Relaxed point defects in ZrAl8C7 (R-3m)

Each is one defect in a periodic cell, named by the atoms that it adds and removes. Nearby atoms may have rearranged, and its site needn't be the most stable one. Unless it was free, the lattice is the bulk crystal's, which may come from another functional.

One interstitial Zr atom (Al56C49Zr8, charge +2), loosely relaxed in r2SCAN:
113
Lattice="-6.6855 -5.7898 0 1.6714 -8.6847 0 -3.3427 -1.9299 19.2756" pbc="T T T"
C -3.343 -7.727 1.331
C -1.698 -4.861 1.337
C -0.009 -1.935 1.332
C -0.027 -7.703 1.352
C -5.087 -10.596 1.523
C -1.638 -10.601 1.515
C -5.031 -4.887 1.522
Al -3.355 -9.571 2.12
Al -3.283 -3.923 2.138
Al -5.079 -12.589 2.157
Al 0.173 -9.535 2.197
Al -4.993 -6.937 2.21
Al -0.184 -3.785 2.204
Al -1.676 -6.762 2.299
Al -1.536 -10.533 3.728
Al -5.163 -10.547 3.789
Al -5.016 -4.977 3.839
C -4.96 -12.507 4.143
C -3.346 -9.729 4.068
C -3.412 -3.815 4.102
C 0.053 -9.586 4.163
C -4.98 -6.85 4.181
C -0.102 -3.849 4.174
C -1.687 -6.761 4.267
Al -6.691 -7.723 4.529
Al -3.33 -7.828 4.622
Al 0.042 -7.666 4.58
Al -1.771 -4.802 4.609
Zr -3.294 -11.502 5.393
Al -0.111 -9.75 6.281
Al -6.566 -9.686 6.291
Al -5.056 -6.641 6.298
Al -1.685 -6.762 6.382
C -6.703 -7.722 6.663
Al -5.16 -12.636 6.843
C -0.09 -7.817 6.767
C -3.397 -7.625 6.787
C -1.564 -4.848 6.776
C -4.945 -10.659 6.884
C -1.753 -10.663 6.905
C -5.023 -4.741 6.868
Al -3.218 -3.953 7.009
Al -3.359 -9.5 7.115
Al -6.686 -7.709 8.594
Al -6.786 -13.606 8.706
Al -3.375 -7.505 8.721
Al -1.493 -4.874 8.716
Al -5.09 -10.613 8.803
Al -1.581 -10.595 8.819
Al -5.059 -4.875 8.788
C -3.337 -9.603 9.582
C -3.297 -3.884 9.606
C -5.054 -12.566 9.653
C -6.668 -9.635 9.684
C -8.338 -6.766 9.685
C -5.04 -6.738 9.678
C -1.662 -6.747 9.68
Al -6.678 -11.649 10.722
Al -3.344 -11.587 10.666
Al -1.717 -8.662 10.697
Al -5.027 -8.639 10.674
Al -6.717 -5.829 10.694
Al -3.296 -5.738 10.707
Al -1.604 -2.914 10.691
C -3.329 -11.573 12.549
C -6.672 -11.583 12.595
C -8.339 -8.683 12.577
C -5.001 -8.677 12.566
C -1.668 -8.68 12.578
C -6.679 -5.788 12.58
C -3.328 -5.778 12.584
Al -4.996 -12.543 12.932
Al -6.668 -9.648 12.928
Al -3.339 -9.644 12.928
Al -8.352 -6.751 12.925
Al -5.003 -6.745 12.924
Al -1.663 -6.75 12.945
Al -3.328 -3.845 12.933
Al -6.674 -11.578 14.74
Al -8.342 -8.679 14.738
Al -5.007 -8.676 14.739
Al -1.665 -8.683 14.738
Al -6.68 -5.786 14.729
Al -3.336 -5.784 14.742
Al -3.335 -11.573 14.751
C -5.001 -12.539 15.04
C -6.674 -9.646 15.041
C -3.336 -9.643 15.037
C -1.664 -6.751 15.045
C -8.351 -6.747 15.043
C -5.009 -6.746 15.039
C -3.334 -3.849 15.03
Al -3.341 -3.855 16.938
Al -8.35 -12.542 16.957
Al -5.025 -12.532 16.956
Al -6.68 -9.651 16.954
Al -3.35 -9.641 16.952
Al -8.338 -6.745 16.956
Al -5.023 -6.747 16.952
C -3.314 -11.561 17.849
C -8.321 -14.451 17.887
C -6.658 -11.578 17.867
C -8.336 -8.673 17.852
C -4.99 -8.668 17.852
C -6.674 -5.761 17.876
C -3.323 -5.779 17.851
Zr -6.708 -13.526 19.226
Zr -8.39 -10.634 19.195
Zr -5.015 -10.602 19.234
Zr -6.687 -7.757 19.233
Zr -3.387 -7.725 19.219
Zr -5.031 -4.813 19.181
Zr -3.341 -1.95 19.177

One interstitial Al atom (Al57C49Zr7, charge +3), loosely relaxed in r2SCAN:
113
Lattice="-6.6855 -5.7898 0 1.6714 -8.6847 0 -3.3427 -1.9299 19.2756" pbc="T T T"
C -5.008 -10.612 1.413
C -1.668 -10.615 1.418
C -3.345 -7.711 1.394
C 0.004 -7.725 1.398
C -5.013 -4.826 1.411
C -1.66 -4.818 1.396
C 0.001 -1.929 1.391
Al -5.026 -12.556 2.266
Al 0.013 -9.668 2.285
Al -3.337 -9.628 2.264
Al -5.03 -6.757 2.282
Al -1.666 -6.755 2.266
Al -3.323 -3.876 2.264
Al 0.019 -3.847 2.283
C -5.041 -12.558 4.217
C -0.017 -9.686 4.236
C -6.638 -9.641 4.235
C -3.339 -9.613 4.216
C -1.672 -6.752 4.199
C -5.042 -6.718 4.233
C -3.311 -3.876 4.216
Al -4.991 -10.621 4.402
Al -1.689 -10.624 4.393
Al -5.014 -4.799 4.404
Al -0.053 -7.765 4.46
Al -6.686 -7.715 4.543
Al -3.361 -7.643 4.457
Al -1.597 -4.842 4.459
Al -5.169 -12.632 6.234
Al -3.345 -9.468 6.232
Al -3.19 -3.945 6.233
Al -1.676 -6.752 6.345
Al -6.628 -9.654 6.354
Al -0.041 -9.694 6.355
Al -5.042 -6.7 6.353
C -0.068 -7.78 6.722
C -6.693 -7.715 6.727
C -3.377 -7.628 6.724
C -1.584 -4.842 6.724
C -4.924 -10.659 6.801
C -1.764 -10.663 6.804
C -5.015 -4.718 6.799
Al -3.345 -11.576 7.44
Al -6.682 -13.486 8.65
Al -6.688 -7.714 8.656
Al -3.33 -7.725 8.651
Al -1.687 -4.823 8.65
Al -5.167 -10.519 8.776
Al -1.519 -10.515 8.776
Al -5.006 -4.999 8.776
C -5.011 -12.539 9.62
C -3.338 -9.651 9.624
C -1.672 -6.754 9.647
C -3.343 -3.861 9.624
C -6.718 -9.63 9.665
C -5.014 -6.79 9.667
C -8.324 -6.734 9.665
Al -3.343 -11.586 10.642
Al -6.726 -11.609 10.69
Al -5.006 -8.649 10.693
Al -1.673 -8.642 10.692
Al -6.723 -5.811 10.691
Al -3.299 -5.821 10.693
Al -1.646 -2.931 10.692
C -6.686 -11.585 12.58
C -3.341 -11.583 12.552
C -8.352 -8.692 12.58
C -5.01 -8.683 12.581
C -1.67 -8.684 12.581
C -6.688 -5.794 12.579
C -3.337 -5.794 12.582
Al -5.01 -12.544 12.912
Al -6.679 -9.654 12.923
Al -3.341 -9.656 12.913
Al -8.361 -6.76 12.924
Al -5.014 -6.75 12.925
Al -1.669 -6.756 12.948
Al -3.346 -3.86 12.913
Al -6.684 -11.585 14.739
Al -3.345 -11.584 14.73
Al -8.358 -8.693 14.732
Al -5.014 -8.686 14.732
Al -1.676 -8.69 14.74
Al -6.693 -5.792 14.731
Al -3.346 -5.792 14.74
C -5.015 -12.547 15.053
C -6.685 -9.653 15.054
C -3.347 -9.654 15.054
C -8.363 -6.76 15.054
C -5.02 -6.754 15.055
C -1.674 -6.757 15.063
C -3.348 -3.861 15.052
Al -8.362 -12.541 16.972
Al -5.021 -12.543 16.965
Al -6.69 -9.647 16.965
Al -3.347 -9.647 16.965
Al -8.364 -6.755 16.965
Al -5.026 -6.752 16.965
Al -3.349 -3.858 16.963
C -8.357 -14.473 17.924
C -6.688 -11.58 17.927
C -3.348 -11.582 17.918
C -8.361 -8.687 17.922
C -5.018 -8.687 17.926
C -6.694 -5.789 17.921
C -3.35 -5.792 17.923
Zr -6.679 -13.511 19.266
Zr -8.358 -10.614 19.257
Zr -4.999 -10.619 19.256
Zr -6.684 -7.722 19.253
Zr -3.341 -7.719 19.258
Zr -5.013 -4.825 19.254
Zr -3.347 -1.935 19.254

One interstitial Al atom (Al57C49Zr7, charge +1), loosely relaxed in r2SCAN:
113
Lattice="-6.6855 -5.7898 0 1.6714 -8.6847 0 -3.3427 -1.9299 19.2756" pbc="T T T"
Zr -1.674 -8.679 -0.002
C -3.347 -7.746 1.404
C -0.012 -7.708 1.416
C -1.708 -4.841 1.41
C -0.014 -1.941 1.375
C -5.058 -10.608 1.528
C -1.663 -10.612 1.546
C -5.031 -4.863 1.511
Al -5.04 -12.568 2.237
Al -3.357 -9.615 2.234
Al 0.108 -9.583 2.233
Al -5.006 -6.868 2.236
Al -3.324 -3.9 2.235
Al -0.109 -3.818 2.239
Al -1.67 -6.759 2.298
Al -1.559 -10.545 3.995
Al -5.148 -10.548 4.067
Al -5.018 -4.973 4.099
C -3.349 -9.752 4.246
C 0.058 -9.588 4.19
C -4.995 -6.856 4.193
C -3.439 -3.811 4.246
C -0.104 -3.837 4.195
C -4.933 -12.497 4.251
C -1.678 -6.757 4.253
Al -6.695 -7.721 4.549
Al -3.326 -7.773 4.572
Al 0.026 -7.679 4.568
Al -1.738 -4.818 4.576
Al -3.331 -11.564 5.426
Al -6.598 -9.676 6.319
Al -0.09 -9.726 6.308
Al -5.053 -6.669 6.322
Al -1.679 -6.756 6.386
Al -5.142 -12.621 6.586
Al -3.358 -9.503 6.609
Al -3.224 -3.929 6.617
C -4.93 -10.667 6.747
C -0.076 -7.797 6.748
C -6.702 -7.719 6.683
C -5.02 -4.723 6.743
C -1.78 -10.669 6.757
C -3.387 -7.619 6.755
C -1.578 -4.846 6.753
Al -6.689 -7.714 8.614
Al -6.739 -13.562 8.684
Al -5.007 -10.613 8.699
Al -1.678 -10.612 8.705
Al -3.365 -7.639 8.691
Al -5.02 -4.815 8.696
Al -1.593 -4.84 8.69
C -5.024 -12.554 9.634
C -6.666 -9.649 9.63
C -3.344 -9.632 9.637
C -1.67 -6.754 9.648
C -5.026 -6.74 9.629
C -3.325 -3.868 9.63
C -1.68 -0.977 9.631
Al -6.666 -11.609 10.671
Al -3.343 -11.586 10.672
Al -5.025 -8.685 10.654
Al -1.697 -8.69 10.671
Al -6.682 -5.809 10.655
Al -3.327 -5.768 10.67
Al -1.657 -2.891 10.654
C -6.672 -11.579 12.568
C -3.331 -11.577 12.567
C -8.342 -8.682 12.558
C -5.004 -8.681 12.558
C -1.662 -8.683 12.569
C -6.675 -5.789 12.559
C -3.331 -5.785 12.568
Al -5.002 -12.544 12.921
Al -6.673 -9.647 12.916
Al -3.336 -9.643 12.919
Al -8.347 -6.751 12.915
Al -5.004 -6.75 12.915
Al -1.661 -6.75 12.919
Al -3.328 -3.853 12.92
Al -6.675 -11.577 14.738
Al -3.334 -11.576 14.746
Al -8.345 -8.68 14.742
Al -5.007 -8.679 14.739
Al -1.664 -8.683 14.736
Al -6.678 -5.787 14.736
Al -3.334 -5.788 14.74
C -3.332 -3.855 15.045
C -5.004 -12.541 15.051
C -6.676 -9.646 15.052
C -3.336 -9.644 15.052
C -1.661 -6.751 15.052
C -8.349 -6.748 15.053
C -5.008 -6.749 15.051
Al -8.348 -12.541 16.976
Al -5.018 -12.533 16.978
Al -6.681 -9.645 16.977
Al -3.35 -9.647 16.976
Al -8.344 -6.743 16.978
Al -5.016 -6.748 16.975
Al -3.339 -3.86 16.966
C -8.329 -14.452 17.909
C -6.654 -11.571 17.897
C -3.315 -11.567 17.882
C -8.334 -8.669 17.888
C -4.99 -8.668 17.887
C -6.669 -5.766 17.899
C -3.319 -5.783 17.883
Zr -8.381 -10.636 19.239
Zr -5.029 -4.826 19.235
Zr -3.351 -1.946 19.229
Zr -6.703 -13.526 19.258
Zr -6.685 -7.739 19.269
Zr -3.378 -7.731 19.262

C in place of one Al atom (Al55C50Zr7, charge +1), loosely relaxed in r2SCAN:
112
Lattice="-6.6855 -5.7898 0 1.6714 -8.6847 0 -3.3427 -1.9299 19.2756" pbc="T T T"
Zr -5.014 -14.472 0.019
Zr -3.35 -11.584 0.023
Zr -5.009 -8.678 0.001
Zr -1.675 -8.678 0.005
Zr -3.342 -5.791 0.028
Zr -0.006 -5.796 0.014
Zr -1.675 -2.889 0.028
C -5.018 -10.613 1.359
C -1.674 -10.606 1.373
C -3.34 -7.722 1.368
C 0.004 -7.72 1.357
C -5.017 -4.83 1.38
C -1.663 -4.824 1.373
C 0.009 -1.925 1.359
Al -5.008 -12.549 2.321
Al -0.003 -9.653 2.32
Al -3.34 -9.648 2.318
Al -5.008 -6.759 2.323
Al -1.666 -6.756 2.318
Al -3.34 -3.858 2.322
Al 0.01 -3.863 2.318
C -5.013 -12.542 4.236
C -6.684 -9.647 4.233
C -3.342 -9.647 4.233
C 0.002 -9.647 4.234
C -5.012 -6.753 4.238
C -1.669 -6.752 4.233
C -3.339 -3.857 4.236
Al -5.012 -10.611 4.572
Al -1.672 -10.609 4.572
Al -6.684 -7.715 4.574
Al -3.341 -7.717 4.574
Al 0.001 -7.717 4.575
Al -5.013 -4.821 4.573
Al -1.669 -4.821 4.561
Al -5.016 -12.539 6.398
Al -6.689 -9.653 6.383
Al -3.345 -9.648 6.388
Al -0.005 -9.65 6.399
Al -5.013 -6.755 6.399
Al -1.677 -6.75 6.385
Al -3.341 -3.857 6.383
C -5.017 -10.606 6.723
C -1.679 -10.614 6.723
C -6.689 -7.721 6.714
C -3.341 -7.719 6.723
C -0.007 -7.714 6.714
C -5.013 -4.819 6.714
C -1.675 -4.821 6.738
Al -6.721 -13.488 8.619
Al -5.011 -10.613 8.639
Al -1.668 -10.606 8.639
Al -6.679 -7.754 8.618
Al -3.347 -7.714 8.638
Al -4.983 -4.795 8.619
Al -1.671 -4.818 8.657
C -5.015 -12.522 9.589
C -0.019 -9.664 9.588
C -4.993 -6.767 9.588
C -6.681 -9.651 9.661
C -3.342 -9.651 9.663
C -1.675 -6.757 9.661
C -3.343 -3.856 9.662
Al -6.686 -5.795 10.455
Al -6.68 -11.609 10.632
Al -3.36 -11.587 10.638
Al -5.005 -8.68 10.638
Al -1.664 -8.705 10.636
Al -3.369 -5.792 10.631
Al -1.653 -2.885 10.632
C -6.682 -5.792 12.299
C -6.684 -11.629 12.568
C -3.373 -11.594 12.576
C -8.312 -8.667 12.568
C -5.001 -8.658 12.575
C -1.64 -8.711 12.575
C -3.383 -5.773 12.567
Al -5.018 -12.665 12.814
Al -8.248 -6.703 12.805
Al -5.113 -6.695 12.81
Al -6.651 -9.696 12.882
Al -3.338 -9.652 12.91
Al -1.723 -6.76 12.88
Al -3.319 -3.817 12.882
Al -6.711 -11.702 14.687
Al -3.373 -11.646 14.689
Al -8.244 -8.657 14.685
Al -1.605 -8.677 14.687
Al -5.056 -8.635 14.69
Al -3.435 -5.715 14.686
C -6.627 -9.744 15.041
C -3.34 -9.651 15.04
C -1.783 -6.759 15.036
C -5.359 -6.543 15.05
C -6.701 -5.803 15.025
C -3.294 -3.775 15.038
C -5.044 -12.942 15.052
C -8.003 -6.573 15.055
Al -5.027 -12.586 17.014
Al -8.394 -12.543 16.964
Al -6.68 -9.668 16.967
Al -3.349 -9.647 16.967
Al -8.326 -6.733 17.022
Al -5.055 -6.728 17.016
Al -3.339 -3.836 16.967
C -8.354 -14.482 17.875
C -6.69 -11.597 17.884
C -3.36 -11.586 17.88
C -8.351 -8.671 17.876
C -5.022 -8.674 17.88
C -3.36 -5.786 17.881
C -6.691 -5.794 17.969

Zr in place of one C atom (Al56C48Zr8, charge +6), loosely relaxed in r2SCAN:
112
Lattice="-6.6855 -5.7898 0 1.6714 -8.6847 0 -3.3427 -1.9299 19.2756" pbc="T T T"
Zr -5.022 -14.472 0.048
Zr -3.352 -11.572 0.032
Zr -5.026 -8.687 0.034
Zr -1.668 -8.684 0.044
Zr -3.345 -5.787 0.022
Zr 0.004 -5.786 0.033
Zr -1.669 -2.889 0.044
C -5.006 -10.612 1.329
C -1.664 -10.618 1.332
C -3.336 -7.707 1.323
C 0.005 -7.713 1.337
C -4.997 -4.827 1.322
C -1.676 -4.828 1.326
C 0.003 -1.927 1.337
Al -4.999 -12.539 2.311
Al -3.333 -9.65 2.306
Al 0.004 -9.645 2.315
Al -5 -6.752 2.307
Al -1.666 -6.747 2.301
Al -3.338 -3.864 2.306
Al 0.005 -3.858 2.309
C -5.007 -12.527 4.205
C -6.684 -9.633 4.205
C -3.342 -9.633 4.202
C 0.005 -9.633 4.207
C -5.01 -6.741 4.203
C -1.665 -6.737 4.197
C -3.341 -3.844 4.203
Al -5.016 -10.597 4.524
Al -1.669 -10.597 4.52
Al -6.683 -7.702 4.521
Al -3.34 -7.7 4.514
Al 0.007 -7.702 4.515
Al -5.011 -4.81 4.527
Al -1.67 -4.804 4.516
Al -5.016 -12.532 6.328
Al -6.694 -9.629 6.332
Al -3.352 -9.629 6.319
Al 0.001 -9.63 6.324
Al -5.016 -6.744 6.325
Al -1.666 -6.735 6.293
Al -3.346 -3.847 6.323
C -5.023 -10.595 6.672
C -1.675 -10.596 6.652
C -6.689 -7.7 6.677
C -3.336 -7.697 6.662
C -0.007 -7.699 6.671
C -5.019 -4.814 6.667
C -1.676 -4.81 6.671
Al -6.733 -13.44 8.548
Al -5.035 -10.606 8.546
Al -1.712 -10.565 8.516
Al -3.225 -7.643 8.528
Al -1.695 -4.871 8.546
Al -4.998 -4.83 8.544
Al -6.689 -7.668 8.556
C -5.041 -12.416 9.572
C -3.22 -9.681 9.556
C -1.675 -6.723 9.632
C -3.462 -3.909 9.555
C -6.65 -15.399 9.675
C -6.717 -9.563 9.69
C -5.014 -6.753 9.673
Al -4.611 -8.771 10.449
Al -2.037 -3.063 10.456
Al -3.352 -11.574 10.595
Al -6.728 -11.505 10.622
Al -1.604 -8.673 10.622
Al -3.374 -5.822 10.627
Al -6.74 -5.379 10.552
Zr -6.695 -7.768 11.394
C -8.309 -8.67 12.43
C -5.068 -8.659 12.414
C -3.326 -11.581 12.545
C -6.671 -11.647 12.561
C -1.737 -8.675 12.563
C -3.289 -5.738 12.57
Al -4.991 -12.465 13.015
Al -3.388 -9.647 13.012
Al -1.665 -6.762 12.969
Al -3.33 -3.84 13.013
Al -6.668 -9.791 13.122
Al -8.613 -6.81 13.128
Al -4.76 -6.797 13.132
Al -3.329 -11.585 14.836
Al -6.693 -11.651 14.884
Al -1.735 -8.651 14.891
Al -3.284 -5.745 14.892
C -4.993 -12.581 15.043
C -6.685 -9.691 15.1
C -3.367 -9.664 15.081
Al -8.347 -8.708 15.148
C -8.384 -6.758 15.071
C -4.985 -6.759 15.072
C -1.676 -6.757 15.104
C -3.336 -3.838 15.088
Al -5.024 -8.71 15.191
Al -6.684 -5.817 15.194
Al -8.359 -12.544 17.039
Al -5.004 -12.504 17.029
Al -3.311 -9.684 17.04
Al -3.387 -3.864 17.043
Al -6.694 -9.708 17.064
Al -8.414 -6.74 17.056
Al -4.96 -6.73 17.058
C -6.687 -5.791 17.742
C -8.364 -8.69 17.8
C -5.008 -8.691 17.777
C -8.365 -14.479 17.887
C -6.68 -11.593 17.883
C -3.351 -11.585 17.891
C -3.338 -5.787 17.886

Zr in place of one C atom (Al56C48Zr8, charge +8), loosely relaxed in r2SCAN:
112
Lattice="-6.6855 -5.7898 0 1.6714 -8.6847 0 -3.3427 -1.9299 19.2756" pbc="T T T"
Zr -3.327 -11.519 0.083
Zr -4.913 -8.717 0.097
Zr -6.601 -5.753 0.145
Zr -3.259 -5.845 0.201
Zr 0.075 -5.82 0.151
Zr -1.476 -2.865 0.211
C -4.913 -10.622 1.409
C -1.591 -10.636 1.389
C -3.28 -7.709 1.415
C 0.07 -7.705 1.448
C -4.913 -4.811 1.413
C -1.596 -4.835 1.439
C 0.072 -1.936 1.455
Al -4.931 -12.546 2.391
Al -3.238 -9.654 2.361
Al 0.036 -9.609 2.375
Al -4.948 -6.774 2.396
Al -1.593 -6.799 2.378
Al -3.279 -3.853 2.368
Al 0.086 -3.877 2.397
C -4.992 -12.559 4.302
C -6.67 -9.671 4.302
C -3.326 -9.668 4.281
C 0.007 -9.664 4.293
C -5.002 -6.774 4.303
C -1.659 -6.776 4.297
C -3.329 -3.875 4.292
Al -5.007 -10.642 4.643
Al -1.668 -10.646 4.634
Al -3.339 -7.752 4.635
Al -6.689 -7.748 4.629
Al 0.005 -7.745 4.638
Al -5.006 -4.856 4.638
Al -1.672 -4.858 4.625
Al -5.004 -12.552 6.438
Al -6.684 -9.657 6.43
Al -3.335 -9.662 6.436
Al 0 -9.656 6.427
Al -5.011 -6.767 6.43
Al -1.668 -6.761 6.431
Al -3.337 -3.868 6.431
C -5.02 -10.63 6.765
C -1.677 -10.636 6.774
C -6.694 -7.737 6.755
C -3.348 -7.744 6.764
C -0.003 -7.737 6.756
C -5.015 -4.848 6.771
C -1.678 -4.843 6.767
Al -6.739 -13.532 8.663
Al -1.706 -10.65 8.687
Al -5.088 -10.632 8.675
Al -3.391 -7.772 8.673
Al -6.747 -7.736 8.661
Al -5.076 -4.881 8.681
Al -1.727 -4.85 8.678
C -5.09 -12.586 9.667
C -6.751 -9.683 9.673
C -3.424 -9.684 9.707
C -0.062 -9.692 9.67
C -5.092 -6.792 9.686
C -1.734 -6.805 9.664
C -3.399 -3.907 9.718
Al -3.44 -11.634 10.546
Al -6.772 -11.632 10.605
Al -5.132 -8.699 10.591
Al -1.709 -8.724 10.605
Al -3.399 -5.882 10.588
Al -6.803 -5.822 10.611
Al -1.691 -2.925 10.617
C -6.788 -11.634 12.526
C -3.401 -11.611 12.477
Al -3.458 -9.659 12.538
C -1.783 -8.757 12.537
C -5.119 -8.686 12.55
C -6.82 -5.83 12.545
C -3.437 -5.846 12.534
Al -3.402 -3.929 12.51
C -8.425 -8.77 12.569
Al -5.127 -6.747 12.667
Al -5.093 -12.567 12.769
Al -6.752 -9.711 12.769
Al -8.501 -6.847 12.833
Al -1.778 -6.846 12.786
Al -3.222 -11.502 14.424
Al -6.896 -11.692 14.537
Al -5.106 -8.616 14.598
Al -6.919 -5.907 14.552
Al -3.393 -5.817 14.603
Al -8.459 -8.824 14.678
Al -1.845 -8.776 14.668
C -5.058 -12.531 14.967
C -8.525 -6.875 15.022
C -1.803 -6.852 15.038
C -6.676 -9.77 15.152
C -3.568 -9.734 15.21
C -5.163 -6.652 15.193
C -3.503 -3.939 15.24
Al -5.133 -10.858 16.067
Zr -5.417 -4.651 16.392
Al -8.292 -12.517 16.984
Al -4.622 -7.143 16.994
Al -8.428 -6.781 16.961
Al -3.105 -9.663 17.116
Al -6.812 -9.455 17.104
Al -3.072 -3.767 17.149
C -6.683 -11.47 17.912
C -3.322 -5.778 17.925
C -8.245 -14.449 17.967
C -3.162 -11.612 17.972
C -4.918 -8.793 17.951
C -8.282 -8.56 18.012
Zr -4.945 -10.728 19.195

Zr in place of one Al atom (Al55C49Zr8, charge +1), loosely relaxed in r2SCAN:
112
Lattice="-6.6855 -5.7898 0 1.6714 -8.6847 0 -3.3427 -1.9299 19.2756" pbc="T T T"
Zr -3.35 -11.577 0.013
Zr -1.669 -8.677 0.018
Zr -3.341 -5.795 0.007
Zr 0.002 -5.799 0.015
Zr -1.671 -2.886 0.006
Zr -0.005 -0.005 0.009
C -5.007 -10.618 1.363
C -1.672 -10.62 1.366
C -3.333 -7.711 1.364
C 0.004 -7.725 1.383
C -5.001 -4.821 1.36
C -1.678 -4.82 1.368
C -0.002 -1.934 1.37
Al -5.009 -12.548 2.318
Al -3.343 -9.655 2.316
Al 0.007 -9.659 2.319
Al -5.008 -6.761 2.312
Al -1.66 -6.752 2.318
Al -3.335 -3.86 2.313
Al 0.001 -3.86 2.313
C -5.011 -12.544 4.236
C 0.001 -9.651 4.238
C -6.683 -9.649 4.233
C -3.342 -9.647 4.234
C -5.012 -6.753 4.232
C -1.669 -6.753 4.236
C -3.342 -3.858 4.234
Al -5.014 -10.613 4.567
Al -1.672 -10.612 4.569
Al -6.684 -7.717 4.567
Al -3.342 -7.715 4.566
Al 0.001 -7.718 4.567
Al -5.012 -4.822 4.568
Al -1.671 -4.821 4.57
Al -5.016 -12.544 6.388
Al -6.688 -9.648 6.389
Al -3.344 -9.648 6.39
Al -0.002 -9.648 6.387
Al -5.018 -6.753 6.389
Al -1.673 -6.754 6.387
Al -3.346 -3.859 6.388
C -5.017 -10.612 6.726
C -1.674 -10.611 6.728
C -6.688 -7.717 6.728
C -3.348 -7.716 6.726
C -0.002 -7.717 6.728
C -5.018 -4.823 6.729
C -1.674 -4.822 6.722
Al -6.682 -13.505 8.64
Al -5.014 -10.604 8.636
Al -1.674 -10.611 8.638
Al -6.686 -7.71 8.64
Al -3.34 -7.714 8.636
Al -5.018 -4.821 8.641
Al -1.671 -4.818 8.631
C -6.688 -9.649 9.635
C -3.344 -9.65 9.633
C -1.672 -6.754 9.633
C -3.344 -3.862 9.635
C -5.016 -12.55 9.654
C -8.354 -6.753 9.654
C -5.02 -6.752 9.656
Al -6.69 -11.577 10.614
Al -3.338 -11.585 10.614
Al -5.018 -8.698 10.614
Al -1.68 -8.685 10.613
Al -6.689 -5.797 10.628
Al -3.334 -5.796 10.614
Al -1.68 -2.908 10.615
C -6.684 -11.561 12.534
C -3.332 -11.582 12.534
C -8.375 -8.697 12.535
C -5.013 -8.7 12.533
C -1.683 -8.68 12.531
C -3.32 -5.801 12.534
C -6.684 -5.798 12.604
Al -5.015 -12.49 12.866
Al -3.342 -9.655 12.859
Al -6.697 -9.629 12.861
Al -8.415 -6.783 12.864
Al -4.958 -6.788 12.861
Al -1.647 -6.757 12.858
Al -3.353 -3.879 12.86
Al -3.3 -11.554 14.696
Al -6.706 -11.522 14.694
Al -8.402 -8.724 14.697
Al -5.007 -8.739 14.691
Al -1.731 -8.663 14.697
Al -3.28 -5.805 14.696
Zr -6.687 -5.803 14.86
C -3.348 -9.659 15.034
C -6.711 -9.605 15.032
C -1.629 -6.751 15.038
C -3.362 -3.901 15.039
C -5.017 -12.378 15.066
C -8.527 -6.831 15.064
C -4.86 -6.848 15.065
Al -8.347 -12.541 16.966
Al -5.021 -12.465 17
Al -3.356 -9.651 16.962
Al -6.693 -9.636 16.965
Al -8.436 -6.788 16.996
Al -4.949 -6.798 17.001
Al -3.353 -3.87 16.965
C -6.684 -5.793 17.762
C -8.375 -14.475 17.91
C -6.691 -11.571 17.905
C -3.34 -11.575 17.905
C -8.37 -8.693 17.905
C -5.015 -8.697 17.903
C -3.338 -5.798 17.915
Zr -8.355 -10.611 19.269
